Relaxed structures: Im-3m Na(100) on P42/mnm CoGa3(001)

2 cells of Na(100) on 1 of CoGa3(001), with [011] along [100]; the film is strained by +4.1% and +4.1% in the plane and −4.8% along its normal. The learned potential PET-MAD placed the film on the substrate, for up to three pairs of terminations. DFT then relaxed up to 6 Å on each side of the interface, with the rest of the substrate held and the rest of the film rigid, and the same atoms of each slab alone.

The interface (8 Co, 24 Ga and 12 Na atoms), relaxed in r2SCAN+rVV10:
44
Lattice="6.1609 0 0 0 6.1609 0 0 0 35.84" pbc="T T F"
Ga 4.087 3.989 6.559
Ga 0.22 5.156 6.865
Ga 3.041 0.098 7.555
Ga 0.124 2.591 7.604
Co 2.072 4.083 7.873
Co 4.018 2.149 8.02
Ga 2.092 2.106 9.348
Ga 4.053 4.075 9.381
Ga 5.223 0.882 9.502
Ga 0.975 5.18 9.593
Ga 3.079 0.009 11.025
Ga 6.143 3.065 11.013
Co 0.956 0.956 11.098
Co 5.202 5.205 11.106
Ga 5.228 0.933 12.634
Ga 0.933 5.228 12.634
Ga 2.147 2.147 12.711
Ga 4.013 4.013 12.711
Co 4.038 2.122 14.243
Ga 6.147 3.111 14.325
Co 2.121 4.04 14.255
Ga 3.091 6.151 14.348
Ga 2.106 2.121 15.75
Ga 4.017 3.985 15.846
Ga 5.202 1.002 15.949
Ga 1.018 5.14 16.042
Co 5.22 5.235 17.338
Co 0.952 0.974 17.364
Ga 3.064 6.086 17.593
Ga 6.136 3.128 17.737
Ga 5.139 0.958 18.891
Ga 2.341 2.127 18.908
Na 1.104 5.227 19.673
Na 4.212 4.065 19.845
Na 0.556 2.422 21.357
Na 3.629 0.722 21.526
Na 0.394 5.842 23.344
Na 3.428 3.485 23.421
Na 3.409 0.045 25.495
Na 0.329 3.126 25.495
Na 0.317 0.031 27.476
Na 3.397 3.111 27.476
Na 3.397 0.035 29.464
Na 0.317 3.115 29.464

The slab of P42/mnm CoGa3(001) alone (8 Co and 24 Ga atoms), relaxed in r2SCAN+rVV10:
32
Lattice="6.1609 0 0 0 6.1609 0 0 0 25.6" pbc="T T F"
Ga 4.087 3.989 6.69
Ga 0.22 5.156 6.995
Ga 3.041 0.098 7.686
Ga 0.124 2.591 7.734
Co 2.072 4.083 8.003
Co 4.018 2.149 8.151
Ga 2.092 2.106 9.479
Ga 4.053 4.075 9.512
Ga 5.223 0.882 9.633
Ga 0.975 5.18 9.723
Ga 6.143 3.065 11.143
Ga 3.079 0.009 11.156
Co 0.956 0.956 11.229
Co 5.202 5.205 11.237
Ga 5.228 0.933 12.765
Ga 2.147 2.147 12.842
Ga 4.013 4.013 12.842
Ga 0.933 5.228 12.765
Co 4.039 2.118 14.366
Co 2.116 4.045 14.376
Ga 6.142 3.113 14.488
Ga 3.108 6.139 14.489
Ga 2.082 2.086 15.854
Ga 3.985 3.944 15.988
Ga 5.212 0.98 16.08
Ga 1.019 5.168 16.168
Co 5.224 5.2 17.43
Co 1.016 0.999 17.606
Ga 0.047 3.163 17.92
Ga 2.971 5.677 17.917
Ga 2.869 2.053 18.58
Ga 5.166 0.849 18.881

The strained slab of Im-3m Na(100) alone (12 Na atoms), relaxed in r2SCAN+rVV10:
12
Lattice="6.1609 0 0 0 6.1609 0 0 0 23.04" pbc="T T F"
Na 0.324 0.008 6.565
Na 3.399 3.096 6.567
Na 3.398 0.015 8.564
Na 0.319 3.091 8.564
Na 0.317 0.012 10.514
Na 3.395 3.092 10.519
Na 3.4 0.015 12.506
Na 0.319 3.096 12.506
Na 0.307 0.001 14.486
Na 3.388 3.081 14.486
Na 3.388 0.005 16.475
Na 0.307 3.085 16.475

The interface (8 Co, 24 Ga and 12 Na atoms), relaxed in r2SCAN+rVV10:
44
Lattice="6.1609 0 0 0 6.1609 0 0 0 35.84" pbc="T T F"
Ga 5.312 0.841 6.84
Ga 1.99 1.985 6.849
Ga 4.166 4.168 6.836
Ga 0.845 5.329 6.856
Ga 6.16 3.079 8.192
Ga 3.087 6.156 8.195
Co 4.025 2.134 8.257
Co 2.136 4.019 8.262
Ga 2.129 2.125 9.798
Ga 4.037 4.032 9.792
Ga 5.211 0.948 9.924
Ga 0.946 5.214 9.92
Ga 3.08 0 11.459
Co 0.956 0.956 11.459
Ga 0 3.08 11.459
Co 5.205 5.205 11.459
Ga 5.205 0.955 12.978
Ga 0.953 5.207 12.977
Ga 2.121 2.128 13.117
Ga 4.032 4.04 13.116
Co 4.036 2.126 14.606
Co 2.117 4.044 14.613
Ga 3.072 0.006 14.781
Ga 6.155 3.089 14.781
Ga 2.142 2.155 16.16
Ga 4.007 4.02 16.159
Ga 5.161 1.001 16.422
Ga 0.996 5.166 16.447
Co 0.994 1.017 17.71
Co 5.145 5.168 17.71
Ga 3.067 0.042 18.017
Ga 6.121 3.095 18.019
Na 2.839 3.326 19.024
Na 5.278 0.881 19.85
Na 2.128 0.484 20.934
Na 5.684 4.031 20.938
Na 2.534 3.636 23.071
Na 5.401 0.768 23.312
Na 2.419 0.671 25.31
Na 5.499 3.751 25.31
Na 5.487 0.656 27.291
Na 2.407 3.736 27.291
Na 2.407 0.66 29.279
Na 5.488 3.74 29.279

The slab of P42/mnm CoGa3(001) alone (8 Co and 24 Ga atoms), relaxed in r2SCAN+rVV10:
32
Lattice="6.1609 0 0 0 6.1609 0 0 0 25.6" pbc="T T F"
Ga 5.312 0.841 7.189
Ga 1.99 1.985 7.198
Ga 4.166 4.168 7.185
Ga 0.845 5.329 7.205
Ga 6.16 3.079 8.541
Ga 3.087 6.156 8.544
Co 4.025 2.134 8.605
Co 2.136 4.019 8.611
Ga 2.129 2.125 10.147
Ga 4.037 4.032 10.141
Ga 5.211 0.948 10.273
Ga 0.946 5.214 10.269
Ga 3.08 0 11.808
Co 0.956 0.956 11.808
Ga 0 3.08 11.808
Co 5.205 5.205 11.808
Ga 5.203 0.958 13.329
Ga 0.959 5.202 13.328
Ga 2.123 2.123 13.477
Ga 4.039 4.039 13.479
Co 4.033 2.128 14.98
Co 2.128 4.033 14.981
Ga 3.079 0 15.112
Ga 0.001 3.078 15.113
Ga 2.157 2.157 16.609
Ga 4.005 4.005 16.607
Ga 5.132 1.028 16.754
Ga 1.027 5.133 16.753
Co 0.919 0.92 18.019
Co 5.241 5.241 18.02
Ga 0 3.08 18.424
Ga 3.079 6.16 18.423

The interface (8 Co, 24 Ga and 12 Na atoms), relaxed in r2SCAN+rVV10:
44
Lattice="6.1609 0 0 0 6.1609 0 0 0 35.84" pbc="T T F"
Ga 0.005 3.085 6.628
Ga 3.074 6.155 6.631
Co 0.914 0.916 7.013
Co 5.244 5.245 7.008
Ga 5.142 1.018 8.319
Ga 1.009 5.152 8.332
Ga 2.148 2.14 8.466
Ga 4.022 4.021 8.475
Ga 0.003 3.071 9.983
Ga 3.083 6.16 9.986
Co 4.03 2.131 10.061
Co 2.131 4.029 10.063
Ga 2.147 2.147 11.599
Ga 4.013 4.013 11.599
Ga 5.228 0.933 11.676
Ga 0.933 5.228 11.676
Co 0.961 0.967 13.195
Co 5.191 5.197 13.192
Ga 0.055 3.119 13.326
Ga 3.044 6.114 13.336
Ga 5.146 1.019 14.641
Ga 2.095 2.078 14.946
Ga 4.068 4.045 14.93
Ga 0.831 5.322 14.917
Co 2.143 3.997 16.341
Co 4.027 2.131 16.395
Ga 3.053 6.143 16.641
Ga 6.13 3.215 16.695
Ga 5.685 0.573 17.225
Ga 2.069 2.084 18.039
Ga 3.907 3.958 18.109
Ga 1.177 5.205 18.413
Na 3.754 0.288 19.709
Na 5.993 2.893 19.836
Na 2.897 3.382 21.027
Na 0.565 6.111 21.317
Na 3.473 0.239 23.357
Na 0.026 3.102 23.399
Na 0.188 0.131 25.512
Na 3.268 3.212 25.512
Na 3.256 0.116 27.492
Na 0.176 3.197 27.492
Na 0.176 0.12 29.481
Na 3.257 3.201 29.481

The slab of P42/mnm CoGa3(001) alone (8 Co and 24 Ga atoms), relaxed in r2SCAN+rVV10:
32
Lattice="6.1609 0 0 0 6.1609 0 0 0 25.6" pbc="T T F"
Ga 0.005 3.085 7.184
Ga 3.074 6.155 7.187
Co 0.914 0.916 7.57
Co 5.244 5.245 7.565
Ga 5.142 1.018 8.876
Ga 1.009 5.152 8.889
Ga 2.148 2.14 9.023
Ga 4.022 4.021 9.032
Ga 0.003 3.071 10.54
Ga 3.083 6.16 10.543
Co 4.03 2.131 10.618
Co 2.131 4.029 10.62
Ga 5.228 0.933 12.233
Ga 2.147 2.147 12.156
Ga 4.013 4.013 12.156
Ga 0.933 5.228 12.233
Ga 3.081 0.002 13.826
Co 0.964 0.961 13.778
Ga 6.159 3.08 13.775
Co 5.198 5.201 13.776
Ga 5.308 0.991 15.366
Ga 0.855 5.171 15.363
Ga 2.075 2.19 15.474
Ga 4.087 3.976 15.476
Ga 3.08 0.003 16.68
Co 4.108 2.156 17.013
Co 2.055 4.01 17.011
Ga 0.002 3.082 17.4
Ga 5.035 0.414 18.361
Ga 2.219 1.95 18.434
Ga 3.942 4.215 18.433
Ga 1.122 5.751 18.355
